Relaxed structures from a DFT study of an adlayer of acac on Al-terminated RuAl(100)

They can include metastable forms and reference structures, such as a clean host or a free molecule. Learned potentials proposed many of the starting structures, and made any amorphous part.

A slab (Al72C40H56O16Ru54), relaxed in rev-vdW-DF2 with the first 72 atoms held:
238
Lattice="12.6974 0 0 0 12.6974 0 0 0 30" pbc="T T F"
Al 0 0 6
Al 4.233 0 6
Al 8.465 0 6
Al 2.116 2.116 6
Al 6.349 2.116 6
Al 10.581 2.116 6
Al 0 4.233 6
Al 4.233 4.233 6
Al 8.465 4.233 6
Al 2.116 6.349 6
Al 6.349 6.349 6
Al 10.581 6.349 6
Al 0 8.465 6
Al 4.233 8.465 6
Al 8.465 8.465 6
Al 2.116 10.581 6
Al 6.349 10.581 6
Al 10.581 10.581 6
Ru 2.116 0 7.496
Ru 6.349 0 7.496
Ru 10.581 0 7.496
Ru 0 2.116 7.496
Ru 4.233 2.116 7.496
Ru 8.465 2.116 7.496
Ru 2.116 4.233 7.496
Ru 6.349 4.233 7.496
Ru 10.581 4.233 7.496
Ru 0 6.349 7.496
Ru 4.233 6.349 7.496
Ru 8.465 6.349 7.496
Ru 2.116 8.465 7.496
Ru 6.349 8.465 7.496
Ru 10.581 8.465 7.496
Ru 0 10.581 7.496
Ru 4.233 10.581 7.496
Ru 8.465 10.581 7.496
Al 0 0 8.993
Al 4.233 0 8.993
Al 8.465 0 8.993
Al 2.116 2.116 8.993
Al 6.349 2.116 8.993
Al 10.581 2.116 8.993
Al 0 4.233 8.993
Al 4.233 4.233 8.993
Al 8.465 4.233 8.993
Al 2.116 6.349 8.993
Al 6.349 6.349 8.993
Al 10.581 6.349 8.993
Al 0 8.465 8.993
Al 4.233 8.465 8.993
Al 8.465 8.465 8.993
Al 2.116 10.581 8.993
Al 6.349 10.581 8.993
Al 10.581 10.581 8.993
Ru 2.116 0 10.489
Ru 6.349 0 10.489
Ru 10.581 0 10.489
Ru 0 2.116 10.489
Ru 4.233 2.116 10.489
Ru 8.465 2.116 10.489
Ru 2.116 4.233 10.489
Ru 6.349 4.233 10.489
Ru 10.581 4.233 10.489
Ru 0 6.349 10.489
Ru 4.233 6.349 10.489
Ru 8.465 6.349 10.489
Ru 2.116 8.465 10.489
Ru 6.349 8.465 10.489
Ru 10.581 8.465 10.489
Ru 0 10.581 10.489
Ru 4.233 10.581 10.489
Ru 8.465 10.581 10.489
Al 4.241 -0.001 11.964
Al 12.695 0.006 11.966
Al 2.117 2.116 11.981
Al 6.354 2.117 11.97
Al 10.572 2.118 11.984
Al -0.001 4.237 11.979
Al 4.242 4.228 11.979
Al 8.491 4.23 11.99
Al 10.568 6.332 11.967
Al 2.114 6.359 11.97
Al 6.339 6.352 11.969
Al -0.001 8.456 11.967
Al 4.243 8.467 11.974
Al 8.466 8.465 11.98
Al 2.107 10.58 11.962
Al 6.346 10.58 11.987
Al 10.567 10.588 11.96
Al 8.466 12.694 11.985
Ru 6.354 0.014 13.511
Ru 10.565 0.027 13.531
Ru 0.012 2.142 13.508
Ru 4.239 2.094 13.497
Ru 8.45 2.105 13.546
Ru 2.142 4.237 13.512
Ru 6.38 4.23 13.485
Ru 8.42 6.349 13.546
Ru 0.034 6.355 13.493
Ru 4.198 6.362 13.488
Ru 2.121 8.495 13.544
Ru 6.384 8.456 13.526
Ru 10.556 8.463 13.511
Ru 0.004 10.551 13.473
Ru 4.195 10.585 13.475
Ru 8.448 10.577 13.539
Ru 2.137 12.686 13.518
Ru 10.588 4.19 13.568
Al 10.606 6.333 14.7
Al 10.588 10.595 14.741
Al 0.007 12.659 14.741
Al 2.198 2.095 14.915
Al 6.316 2.137 14.895
Al 4.266 4.232 14.877
Al 0.048 4.273 14.886
Al 6.247 6.328 14.852
Al 2.131 6.392 14.94
Al 12.688 8.446 14.881
Al 4.26 8.506 14.852
Al 6.318 10.593 14.874
Al 4.257 12.645 14.899
Al 10.545 2.097 14.967
Al 8.455 4.173 14.958
Al 8.464 8.502 15.015
Al 2.068 10.607 14.972
Al 8.441 12.693 14.957
H 0.107 1.783 16.046
H 8.623 6.291 16.217
O 0.613 4.206 16.604
O 8.318 0.192 16.731
O 6.041 6.148 16.749
O 12.453 8.441 16.665
O 4.565 8.661 16.701
O 1.584 10.888 16.723
O 2.36 1.779 16.792
O 5.917 2.192 16.762
O 2.191 6.627 16.761
O 4.411 12.355 16.794
O 10.591 1.991 16.857
O 8.481 4.035 16.866
C 4.609 4.195 16.919
C 6.074 10.568 16.924
O 8.466 8.524 16.98
C 0.113 1.426 17.088
H 11.696 6.087 17.232
C 8.733 6.264 17.307
C 5.1 2.896 17.427
H 3.654 4.412 17.441
C 5.41 9.329 17.387
H 10.916 4.529 17.465
C 5.547 5.231 17.458
H 7.022 10.608 17.481
C 5.237 11.678 17.476
C 1.409 1.438 17.607
H 9.219 10.797 17.637
C 11.553 1.663 17.657
C 0.27 4.53 17.823
C 8.691 4.947 17.771
C 8.605 7.543 17.831
C 11.658 5.211 17.901
C 12.577 8.245 17.925
C 8.498 0.073 18.016
C 2.055 6.981 17.988
H 3.074 9.38 18.006
C 1.465 10.715 18.013
H 12.194 11.45 18.029
H 7.716 1.978 18.275
H 4.107 6.863 18.377
H 10.847 9.441 18.361
H 2.067 3.769 18.492
C 0.961 7.636 18.549
C 9.086 11.478 18.489
H 4.21 1.443 18.614
H 10.747 7.692 18.634
H 5.861 7.748 18.726
C 11.388 8.573 18.749
C 2.641 10.105 18.695
C 0.307 11.086 18.667
C 8.091 1.116 18.828
C 4.699 2.405 18.767
C 1.138 4.219 18.842
C 5.684 8.826 18.763
C 5.914 5.165 18.91
H 11.357 5.529 18.9
C 3.18 6.655 18.912
H 3.39 10.876 18.906
C 5.42 12.019 18.918
H 6.205 0.1 18.962
H 2.503 0.269 18.999
C 1.77 1.088 19.016
H 10.046 11.618 19.014
C 11.284 1.669 19.125
H 6.441 4.226 19.121
H 9.87 3.953 19.223
C 8.913 4.485 19.174
H 3.149 5.595 19.195
H 6.559 5.993 19.211
H 6.541 9.33 19.212
H 8.425 10.991 19.223
H 10.271 2.029 19.315
H 4.018 3.087 19.288
C 8.566 7.847 19.311
H 5.589 2.241 19.399
H 4.808 8.985 19.413
H 4.522 12.436 19.386
H 11.366 0.654 19.547
H 2.221 1.938 19.542
H 8.167 3.755 19.515
H 8.718 8.916 19.495
H 5.778 11.173 19.51
H 0.901 0.753 19.582
H 12.024 2.298 19.64
H 5.027 5.13 19.553
H 0.965 7.694 19.638
H 2.391 9.606 19.63
H 3.143 7.241 19.84
H 7.609 7.548 19.756
H 11.609 8.704 19.815
H 8.945 5.313 19.891
H 9.335 7.289 19.855
C 0.018 11.116 20.076
C 7.977 1.217 20.258
C 1.11 4.41 20.269
O 11.566 11.436 20.462
O 7.41 2.223 20.749
H 12.398 5.994 20.74
H 11.687 4.368 20.8
O 2.13 4.114 20.925
C 12.598 4.946 21.016
H 2.01 11.303 20.992
H 9.506 12.527 21.002
H 7.84 11.944 21.132
C 8.475 0.147 21.207
C 1.033 10.834 21.173
H 1.199 9.75 21.293
H 0.111 4.896 22.091
H 0.613 11.214 22.111
H 8.398 0.533 22.23

A slab (Al72C45H63O18Ru54), relaxed in rev-vdW-DF2 with the first 72 atoms held:
252
Lattice="12.6974 0 0 0 12.6974 0 0 0 30" pbc="T T F"
Al 0 0 6
Al 4.233 0 6
Al 8.465 0 6
Al 2.116 2.116 6
Al 6.349 2.116 6
Al 10.581 2.116 6
Al 0 4.233 6
Al 4.233 4.233 6
Al 8.465 4.233 6
Al 2.116 6.349 6
Al 6.349 6.349 6
Al 10.581 6.349 6
Al 0 8.465 6
Al 4.233 8.465 6
Al 8.465 8.465 6
Al 2.116 10.581 6
Al 6.349 10.581 6
Al 10.581 10.581 6
Ru 2.116 0 7.496
Ru 6.349 0 7.496
Ru 10.581 0 7.496
Ru 0 2.116 7.496
Ru 4.233 2.116 7.496
Ru 8.465 2.116 7.496
Ru 2.116 4.233 7.496
Ru 6.349 4.233 7.496
Ru 10.581 4.233 7.496
Ru 0 6.349 7.496
Ru 4.233 6.349 7.496
Ru 8.465 6.349 7.496
Ru 2.116 8.465 7.496
Ru 6.349 8.465 7.496
Ru 10.581 8.465 7.496
Ru 0 10.581 7.496
Ru 4.233 10.581 7.496
Ru 8.465 10.581 7.496
Al 0 0 8.993
Al 4.233 0 8.993
Al 8.465 0 8.993
Al 2.116 2.116 8.993
Al 6.349 2.116 8.993
Al 10.581 2.116 8.993
Al 0 4.233 8.993
Al 4.233 4.233 8.993
Al 8.465 4.233 8.993
Al 2.116 6.349 8.993
Al 6.349 6.349 8.993
Al 10.581 6.349 8.993
Al 0 8.465 8.993
Al 4.233 8.465 8.993
Al 8.465 8.465 8.993
Al 2.116 10.581 8.993
Al 6.349 10.581 8.993
Al 10.581 10.581 8.993
Ru 2.116 0 10.489
Ru 6.349 0 10.489
Ru 10.581 0 10.489
Ru 0 2.116 10.489
Ru 4.233 2.116 10.489
Ru 8.465 2.116 10.489
Ru 2.116 4.233 10.489
Ru 6.349 4.233 10.489
Ru 10.581 4.233 10.489
Ru 0 6.349 10.489
Ru 4.233 6.349 10.489
Ru 8.465 6.349 10.489
Ru 2.116 8.465 10.489
Ru 6.349 8.465 10.489
Ru 10.581 8.465 10.489
Ru 0 10.581 10.489
Ru 4.233 10.581 10.489
Ru 8.465 10.581 10.489
Al 6.337 2.128 11.95
Al 8.45 8.482 11.947
Al 10.592 10.597 11.949
Al 0 0.019 11.986
Al 4.219 0.012 11.972
Al 2.097 2.117 11.997
Al 10.612 2.11 11.976
Al 0.036 4.234 12.008
Al 4.19 4.247 11.98
Al 8.461 4.24 11.956
Al 2.135 6.335 12.033
Al 10.59 6.332 11.963
Al 6.334 6.35 11.953
Al 4.237 8.446 12.008
Al 0.017 8.452 11.979
Al 6.34 10.549 11.973
Al 2.126 10.575 11.963
Al 8.488 12.692 11.953
Ru 6.375 0.02 13.426
Ru 6.292 4.242 13.45
Ru 10.553 8.447 13.41
Ru 10.593 0.012 13.503
Ru 4.196 2.143 13.533
Ru 8.483 2.098 13.486
Ru 10.608 4.227 13.459
Ru 8.41 6.389 13.517
Ru 6.412 8.397 13.546
Ru 0.043 10.583 13.509
Ru 4.217 10.592 13.508
Ru 8.463 10.596 13.504
Ru 2.091 12.678 13.505
Ru 0.029 2.111 13.623
Ru 2.125 4.184 13.618
Ru 4.295 6.316 13.595
Ru 0.018 6.368 13.593
Ru 2.106 8.497 13.556
Al 8.426 4.219 14.713
Al 10.599 10.528 14.716
Al 4.214 0.02 14.819
Al 6.37 2.194 14.774
Al 10.528 6.375 14.809
Al 6.337 10.584 14.785
Al 8.439 0.006 14.9
Al 10.574 2.102 14.884
Al 2.189 6.37 14.912
Al 4.301 8.479 14.863
Al 12.55 8.506 14.91
Al 12.651 4.258 14.954
Al 8.574 8.548 14.972
Al 2.15 10.656 14.994
Al 0.001 12.651 14.975
Al 2.132 1.939 15.06
Al 4.223 4.183 15.068
Al 6.388 6.141 15.067
H 5.956 0.176 15.753
H 10.111 4.264 15.937
H 1.994 8.57 16.128
H 10.476 12.22 16.065
H 6.611 8.165 16.188
H 1.951 4.139 16.265
O 6.269 2.344 16.607
O 10.055 6.481 16.6
O 11.825 9.021 16.569
O 6.29 10.78 16.612
O 4.42 8.666 16.684
O 8.297 0.038 16.804
C 5.437 0.199 16.759
O 2.436 1.298 16.8
O 10.471 2.116 16.759
O 12.409 4.38 16.821
O 6.716 5.447 16.805
O 2.525 6.422 16.754
O 8.772 8.809 16.857
O 2.079 10.79 16.898
O 12.682 12.447 16.881
O 4.165 4.034 17.037
C 9.671 4.259 16.954
H 0.076 6.768 17.13
C 10.446 12.046 17.149
C 1.951 8.55 17.226
C 6.587 8.331 17.272
C 5.768 1.435 17.361
C 1.899 4.121 17.361
C 9.694 5.57 17.437
C 5.895 11.717 17.384
C 10.036 3.043 17.544
C 5.292 8.659 17.634
C 2.29 7.302 17.677
C 7.833 8.684 17.747
C 1.919 9.822 17.749
C 11.715 12.193 17.695
C 9.216 12.416 17.664
C 0.598 4.312 17.776
C 11.735 8.521 17.781
H 0.247 1.986 17.944
C 3.18 4 17.879
C 12.3 7.184 18.022
C 2.171 1.076 18.063
C 6.516 5.239 18.086
H 4.829 6.47 18.089
H 7.617 3.46 18.187
H 11.505 6.507 18.296
H 3.684 12.358 18.296
H 10.553 10.087 18.434
C 1.014 1.752 18.688
C 2.964 0.257 18.846
C 5.682 1.734 18.794
C 7.125 4.218 18.786
C 9.383 6.054 18.811
C 5.59 6.151 18.804
H 8.333 6.358 18.837
C 11.092 9.214 18.783
C 6.083 11.563 18.84
H 5.416 2.783 18.866
H 0.274 7.216 18.873
H 4.195 9.954 18.918
C 10.043 2.761 18.998
H 9.977 6.946 19.019
C 4.765 9.026 18.982
H 6.663 10.674 19.05
C 2.401 6.861 19.107
C 8.94 12.579 19.124
H 10.789 1.995 19.224
H 1.371 2.654 19.169
C 0.072 4.406 19.187
H 6.12 7.023 19.191
C 8.136 8.967 19.181
C 1.707 10.095 19.197
C 11.963 12.13 19.167
H 6.606 12.422 19.245
H 8.179 0.644 19.296
H 4.993 1.101 19.344
H 6.67 1.695 19.278
H 9.059 2.414 19.348
C 3.446 3.777 19.342
H 12.036 5.206 19.293
H 1.713 6.032 19.268
H 3.39 6.474 19.349
H 4.078 8.251 19.315
H 8.631 9.93 19.319
H 12.258 3.478 19.448
H 1.868 11.146 19.402
H 5.14 11.543 19.412
H 0.32 11.978 19.37
H 0.598 1.157 19.486
H 0.679 9.815 19.461
H 11.668 0.384 19.629
H 3.368 2.704 19.56
H 10.24 3.653 19.597
H 4.449 4.08 19.636
H 9.508 5.302 19.594
H 8.846 8.244 19.579
H 8.607 11.642 19.583
H 9.829 0.165 19.681
H 5.122 5.671 19.661
H 11.367 11.366 19.671
H 2.143 7.657 19.81
H 7.248 8.918 19.815
H 5.519 9.139 19.76
H 2.389 9.53 19.839
H 0.853 4.549 19.942
H 2.723 4.303 19.974
C 7.21 4.028 20.215
C 11.072 9.041 20.214
C 3.006 0.071 20.278
H 11.428 6.91 20.641
O 7.629 2.94 20.677
O 3.778 11.903 20.756
H 7.128 6.128 20.913
H 0.152 7.947 20.852
O 10.485 9.901 20.911
C 11.755 7.907 20.968
H 2.062 1.915 21.079
C 6.905 5.106 21.247
C 2.186 0.848 21.3
H 1.177 0.409 21.39
H 5.845 5.074 21.549
H 11.517 8.03 22.031
H 7.499 4.874 22.14
H 2.684 0.728 22.269

A slab (Al72C45H63O18Ru54), relaxed in rev-vdW-DF2 with the first 72 atoms held:
252
Lattice="12.6974 0 0 0 12.6974 0 0 0 30" pbc="T T F"
Al 0 0 6
Al 4.233 0 6
Al 8.465 0 6
Al 2.116 2.116 6
Al 6.349 2.116 6
Al 10.581 2.116 6
Al 0 4.233 6
Al 4.233 4.233 6
Al 8.465 4.233 6
Al 2.116 6.349 6
Al 6.349 6.349 6
Al 10.581 6.349 6
Al 0 8.465 6
Al 4.233 8.465 6
Al 8.465 8.465 6
Al 2.116 10.581 6
Al 6.349 10.581 6
Al 10.581 10.581 6
Ru 2.116 0 7.496
Ru 6.349 0 7.496
Ru 10.581 0 7.496
Ru 0 2.116 7.496
Ru 4.233 2.116 7.496
Ru 8.465 2.116 7.496
Ru 2.116 4.233 7.496
Ru 6.349 4.233 7.496
Ru 10.581 4.233 7.496
Ru 0 6.349 7.496
Ru 4.233 6.349 7.496
Ru 8.465 6.349 7.496
Ru 2.116 8.465 7.496
Ru 6.349 8.465 7.496
Ru 10.581 8.465 7.496
Ru 0 10.581 7.496
Ru 4.233 10.581 7.496
Ru 8.465 10.581 7.496
Al 0 0 8.993
Al 4.233 0 8.993
Al 8.465 0 8.993
Al 2.116 2.116 8.993
Al 6.349 2.116 8.993
Al 10.581 2.116 8.993
Al 0 4.233 8.993
Al 4.233 4.233 8.993
Al 8.465 4.233 8.993
Al 2.116 6.349 8.993
Al 6.349 6.349 8.993
Al 10.581 6.349 8.993
Al 0 8.465 8.993
Al 4.233 8.465 8.993
Al 8.465 8.465 8.993
Al 2.116 10.581 8.993
Al 6.349 10.581 8.993
Al 10.581 10.581 8.993
Ru 2.116 0 10.489
Ru 6.349 0 10.489
Ru 10.581 0 10.489
Ru 0 2.116 10.489
Ru 4.233 2.116 10.489
Ru 8.465 2.116 10.489
Ru 2.116 4.233 10.489
Ru 6.349 4.233 10.489
Ru 10.581 4.233 10.489
Ru 0 6.349 10.489
Ru 4.233 6.349 10.489
Ru 8.465 6.349 10.489
Ru 2.116 8.465 10.489
Ru 6.349 8.465 10.489
Ru 10.581 8.465 10.489
Ru 0 10.581 10.489
Ru 4.233 10.581 10.489
Ru 8.465 10.581 10.489
Al 2.098 2.114 11.947
Al 8.483 0.004 11.956
Al 6.335 2.141 11.953
Al 10.553 2.14 11.966
Al 8.463 4.238 11.984
Al 12.657 4.23 11.96
Al 4.248 4.252 11.956
Al 2.139 6.357 11.968
Al 6.383 6.378 12.011
Al 10.583 6.357 11.997
Al 8.46 8.432 12.015
Al 4.248 8.46 11.981
Al 12.692 8.465 11.995
Al 2.116 10.573 11.995
Al 6.328 10.577 11.976
Al 10.588 10.552 11.964
Al 0.025 12.668 11.956
Al 4.239 12.664 11.951
Ru 10.629 0.006 13.448
Ru 4.183 2.116 13.438
Ru 2.117 0.018 13.5
Ru 6.378 0.048 13.486
Ru 8.402 2.084 13.533
Ru 12.693 2.076 13.47
Ru 2.081 4.234 13.453
Ru 10.509 4.25 13.539
Ru 6.4 4.25 13.508
Ru 0.041 6.34 13.512
Ru 4.273 6.371 13.517
Ru 2.142 8.426 13.526
Ru 4.24 10.524 13.535
Ru 0.011 10.569 13.547
Ru 8.436 10.59 13.453
Ru 8.499 6.34 13.633
Ru 10.571 8.428 13.585
Ru 6.35 8.499 13.616
Al 4.222 0.03 14.702
Al 4.22 4.215 14.72
Al 10.56 10.608 14.747
Al 10.507 2.099 14.79
Al 12.623 4.228 14.759
Al 6.254 2.15 14.877
Al 0.034 8.436 14.9
Al 2.093 10.554 14.912
Al 6.37 10.755 14.922
Al 8.557 12.645 14.902
Al 0.062 12.675 14.929
Al 2.094 2.206 14.955
Al 2.195 6.259 14.956
Al 6.369 6.323 14.966
Al 10.697 6.308 15.005
Al 4.172 8.405 15.01
Al 8.494 8.62 14.995
Al 8.436 4.089 15.083
H 12.559 2.487 15.891
H 4.191 11.026 16.081
H 8.645 6.421 16.196
H 6.273 8.679 16.197
H 5.31 4.684 16.507
O 9.155 12.021 16.55
O 0.722 0.378 16.591
O 10.423 1.867 16.606
O 5.626 2.143 16.636
O 0.492 8.018 16.576
O 1.983 2.985 16.775
C 4.387 4.141 16.8
O 2.685 5.826 16.803
O 8.501 9.079 16.849
O 2.05 10.521 16.805
O 6.403 11.373 16.765
C 12.401 2.953 16.899
O 8.3 3.774 16.906
O 6.402 6.157 16.898
O 10.884 6.208 16.89
O 4.069 8.301 16.917
H 11.536 9.805 17.136
C 4.147 11.345 17.136
C 4.744 2.852 17.262
C 8.653 6.43 17.296
C 6.275 8.764 17.293
H 8.577 1.665 17.539
C 11.301 2.288 17.452
C 0.926 3.27 17.475
C 3.47 5.087 17.462
H 10.669 8.388 17.533
H 11.529 11.788 17.548
H 7.132 0.687 17.571
C 5.439 11.515 17.62
C 2.917 10.93 17.669
C 7.372 6.293 17.779
C 9.952 6.373 17.793
C 0.099 8.271 17.809
C 5.009 8.511 17.797
C 7.556 9.001 17.75
H 0.262 10.795 17.829
C 8.948 12.341 17.814
C 0.627 0.105 17.883
C 11.503 8.998 17.879
C 8.109 0.82 18.046
H 3.913 1.151 18.195
C 8.293 3.724 18.227
C 12.425 11.683 18.172
H 2.066 1.486 18.337
H 6.21 4.065 18.428
H 10.331 4.115 18.422
H 1.855 7.417 18.395
H 10.046 10.714 18.427
C 4.169 2.187 18.452
H 1.059 5.105 18.524
H 6.704 2.402 18.628
C 1.374 0.803 18.791
C 11.163 1.787 18.843
C 0.958 4.031 18.757
C 0.951 7.867 18.81
C 9.534 11.591 18.801
H 11.408 0.727 18.855
H 3.307 2.685 18.882
C 6.98 3.424 18.861
C 3.647 5.369 18.912
H 4.5 6.059 18.905
H 11.278 9.413 18.865
C 9.417 3.931 18.986
C 5.777 11.834 19.046
H 7.985 1.034 19.107
H 10.117 1.843 19.133
C 2.608 10.78 19.122
C 7.09 6.216 19.248
C 10.389 6.545 19.211
C 7.908 9.21 19.177
H 6.829 11.629 19.246
H 12.14 11.552 19.219
H 5.578 0.193 19.265
H 4.923 2.143 19.251
H 0.001 3.933 19.284
C 4.671 8.407 19.252
H 8.176 10.263 19.293
H 1.537 10.817 19.306
H 1.758 3.723 19.438
H 2.823 5.898 19.4
H 11.245 5.9 19.443
H 10.712 7.575 19.383
H 3.64 8.088 19.431
H 3.955 4.494 19.494
H 6.11 5.808 19.483
H 8.803 8.649 19.473
H 2.918 9.788 19.456
H 11.779 2.309 19.574
H 7.846 5.588 19.721
H 7.191 7.194 19.713
H 5.151 11.259 19.736
H 3.114 11.538 19.73
H 5.323 7.692 19.761
H 4.848 9.36 19.764
H 6.977 3.55 19.942
H 9.588 6.348 19.926
H 7.076 9.009 19.856
C 1.441 0.816 20.242
C 9.633 11.691 20.24
C 0.979 7.952 20.253
C 9.67 3.89 20.423
H 11.941 9.272 20.654
O 2.309 1.536 20.776
O 10.847 4.021 20.807
O 2.009 7.54 20.833
O 10.297 10.815 20.833
H 12.146 0.235 20.923
H 9.39 1.058 20.874
H 7.89 0.109 20.951
C 8.98 0.063 21.095
C 12.56 8.492 21.112
H 0.653 11.653 21.075
C 0.506 0.044 21.151
H 8.058 2.787 21.437
H 11.894 7.66 21.395
C 8.626 3.723 21.521
H 7.897 4.549 21.536
H 0.301 8.877 22.042
H 9.189 12.523 22.145
H 0.71 0.351 22.183
H 9.166 3.724 22.475

A slab (Al72C45H63O18Ru54), relaxed in rev-vdW-DF2 with the first 72 atoms held:
252
Lattice="12.6974 0 0 0 12.6974 0 0 0 30" pbc="T T F"
Al 0 0 6
Al 4.233 0 6
Al 8.465 0 6
Al 2.116 2.116 6
Al 6.349 2.116 6
Al 10.581 2.116 6
Al 0 4.233 6
Al 4.233 4.233 6
Al 8.465 4.233 6
Al 2.116 6.349 6
Al 6.349 6.349 6
Al 10.581 6.349 6
Al 0 8.465 6
Al 4.233 8.465 6
Al 8.465 8.465 6
Al 2.116 10.581 6
Al 6.349 10.581 6
Al 10.581 10.581 6
Ru 2.116 0 7.496
Ru 6.349 0 7.496
Ru 10.581 0 7.496
Ru 0 2.116 7.496
Ru 4.233 2.116 7.496
Ru 8.465 2.116 7.496
Ru 2.116 4.233 7.496
Ru 6.349 4.233 7.496
Ru 10.581 4.233 7.496
Ru 0 6.349 7.496
Ru 4.233 6.349 7.496
Ru 8.465 6.349 7.496
Ru 2.116 8.465 7.496
Ru 6.349 8.465 7.496
Ru 10.581 8.465 7.496
Ru 0 10.581 7.496
Ru 4.233 10.581 7.496
Ru 8.465 10.581 7.496
Al 0 0 8.993
Al 4.233 0 8.993
Al 8.465 0 8.993
Al 2.116 2.116 8.993
Al 6.349 2.116 8.993
Al 10.581 2.116 8.993
Al 0 4.233 8.993
Al 4.233 4.233 8.993
Al 8.465 4.233 8.993
Al 2.116 6.349 8.993
Al 6.349 6.349 8.993
Al 10.581 6.349 8.993
Al 0 8.465 8.993
Al 4.233 8.465 8.993
Al 8.465 8.465 8.993
Al 2.116 10.581 8.993
Al 6.349 10.581 8.993
Al 10.581 10.581 8.993
Ru 2.116 0 10.489
Ru 6.349 0 10.489
Ru 10.581 0 10.489
Ru 0 2.116 10.489
Ru 4.233 2.116 10.489
Ru 8.465 2.116 10.489
Ru 2.116 4.233 10.489
Ru 6.349 4.233 10.489
Ru 10.581 4.233 10.489
Ru 0 6.349 10.489
Ru 4.233 6.349 10.489
Ru 8.465 6.349 10.489
Ru 2.116 8.465 10.489
Ru 6.349 8.465 10.489
Ru 10.581 8.465 10.489
Ru 0 10.581 10.489
Ru 4.233 10.581 10.489
Ru 8.465 10.581 10.489
Al 8.443 4.243 11.949
Al 4.237 12.694 11.945
Al 2.115 2.118 11.955
Al 6.356 2.116 11.953
Al 10.593 2.089 11.988
Al 0.013 4.211 11.951
Al 4.22 4.266 11.96
Al 2.153 6.356 11.975
Al 6.345 6.367 11.988
Al 10.552 6.376 11.951
Al 4.241 8.439 11.995
Al 8.441 8.489 12.008
Al 12.692 8.494 11.978
Al 2.11 10.579 11.971
Al 6.382 10.551 12.006
Al 10.579 10.575 12.009
Al 8.492 12.676 11.989
Al 12.667 12.686 11.981
Ru 2.082 0.005 13.434
Ru 10.568 4.276 13.428
Ru 12.677 6.354 13.426
Ru 6.371 0.02 13.468
Ru 0.023 2.104 13.542
Ru 8.467 2.119 13.501
Ru 4.245 2.155 13.488
Ru 2.143 4.194 13.489
Ru 6.299 4.224 13.461
Ru 8.443 6.385 13.528
Ru 2.114 8.517 13.511
Ru 10.571 8.455 13.523
Ru 4.273 10.549 13.501
Ru 4.294 6.346 13.628
Ru 6.32 8.427 13.629
Ru 8.482 10.564 13.613
Ru 12.687 10.568 13.597
Ru 10.604 12.648 13.573
Al 4.194 0.021 14.676
Al 8.408 4.238 14.724
Al 2.112 6.386 14.718
Al 10.596 2.172 14.828
Al 12.666 4.268 14.758
Al 8.457 0.028 14.879
Al 2.148 2.048 14.907
Al 6.363 2.185 14.899
Al 10.556 6.416 14.918
Al 0.014 8.36 14.919
Al 6.347 10.636 14.933
Al 2.212 10.681 14.887
Al 0.044 0.001 14.967
Al 4.247 4.21 14.995
Al 6.423 6.159 15.046
Al 8.455 8.448 15.03
Al 4.114 8.463 15.016
Al 10.572 10.407 15.066
H 2.044 4.641 15.916
H 10.103 4.415 16.008
H 5.861 0.21 16.066
H 10.589 12.622 16.131
H 6.157 8.356 16.208
H 0.543 10.261 16.369
O 12.493 4.799 16.513
O 2.547 1.717 16.647
O 2.748 11.319 16.639
O 8.376 0.313 16.695
O 10.737 2.32 16.657
O 6.984 5.378 16.714
O 0.348 7.827 16.691
O 6.24 2.402 16.765
O 10.378 6.613 16.806
O 10.72 9.867 16.843
O 6.268 10.765 16.805
O 4.118 4.133 16.93
O 8.39 8.344 16.944
O 3.898 8.485 16.926
O 0.107 12.537 16.853
C 2.005 5.014 16.963
C 5.658 0.235 17.145
H 0.226 2.463 17.072
C 9.96 4.395 17.097
C 10.557 12.64 17.233
C 6.138 8.281 17.303
C 1.074 9.93 17.27
C 0.68 5.118 17.386
C 9.277 0.283 17.628
C 5.877 1.522 17.638
C 10.424 3.185 17.569
C 3.114 4.527 17.642
C 10.093 5.671 17.637
C 0.962 8.598 17.556
C 2.159 10.745 17.629
C 5.941 11.682 17.66
C 11.833 12.486 17.728
H 4.81 6.132 17.826
C 7.428 8.242 17.801
C 4.862 8.402 17.803
C 2.069 1.769 17.863
H 8.581 10.803 17.9
C 0.716 2.326 18.038
C 6.706 5.168 17.987
C 10.424 9.753 18.115
H 8.233 3.782 18.318
H 11.769 8.209 18.415
H 3.729 0.773 18.539
H 2.144 7.11 18.494
H 0.11 1.667 18.648
H 0.746 3.273 18.571
C 5.517 5.802 18.583
H 12.336 6.451 18.634
C 0.192 5.517 18.725
C 9.295 10.534 18.684
C 7.462 4.36 18.809
C 1.568 8 18.765
C 2.838 1.278 18.895
H 8.501 1.772 18.912
C 11.145 8.914 18.943
C 8.78 0.716 18.964
C 10.667 2.844 19.006
C 2.569 11.06 19.006
H 10.947 1.798 19.101
C 5.783 1.922 19.065
H 5.325 2.912 19.098
C 3.071 4.38 19.145
H 12.173 4.784 19.086
C 9.964 5.938 19.09
H 3.646 11.169 19.134
C 6.009 11.338 19.117
H 7.869 0.17 19.209
H 5.806 6.637 19.207
H 2.224 8.718 19.231
H 12.346 11.094 19.239
H 9.685 11.417 19.182
H 2.177 12.073 19.166
C 12.186 12.182 19.15
H 5.06 5.09 19.252
H 8.9 6.044 19.301
C 7.765 8.092 19.257
C 4.525 8.421 19.271
H 5.614 10.337 19.274
H 11.49 3.419 19.44
H 10.499 6.827 19.407
H 8.843 8.123 19.401
H 6.773 2.028 19.511
H 3.853 3.726 19.531
H 2.118 3.955 19.46
H 0.968 5.649 19.474
H 3.925 7.547 19.543
H 0.804 7.756 19.517
H 3.944 9.303 19.538
H 8.79 9.987 19.469
H 7.053 11.294 19.453
H 0.415 12.675 19.457
H 9.787 3.052 19.635
H 3.141 5.367 19.631
H 7.404 7.137 19.648
H 5.212 1.23 19.688
H 10.273 5.085 19.698
H 9.489 0.603 19.789
H 2.116 10.423 19.771
H 5.468 12.046 19.755
H 11.389 12.47 19.846
H 5.422 8.413 19.894
H 7.285 8.878 19.856
C 7.424 4.178 20.241
C 2.703 1.268 20.329
C 11.216 8.805 20.379
H 0.827 2.463 20.513
O 8.208 3.347 20.76
O 11.93 7.905 20.882
O 3.565 0.666 21.007
C 1.581 1.939 21.109
H 6.418 5.982 21.054
H 10.499 10.779 21.059
H 5.498 4.473 21.196
C 6.515 4.901 21.223
C 10.493 9.722 21.353
H 9.438 9.416 21.458
H 1.078 1.171 21.716
H 2.034 2.647 21.819
H 6.921 4.726 22.226
H 10.971 9.609 22.333
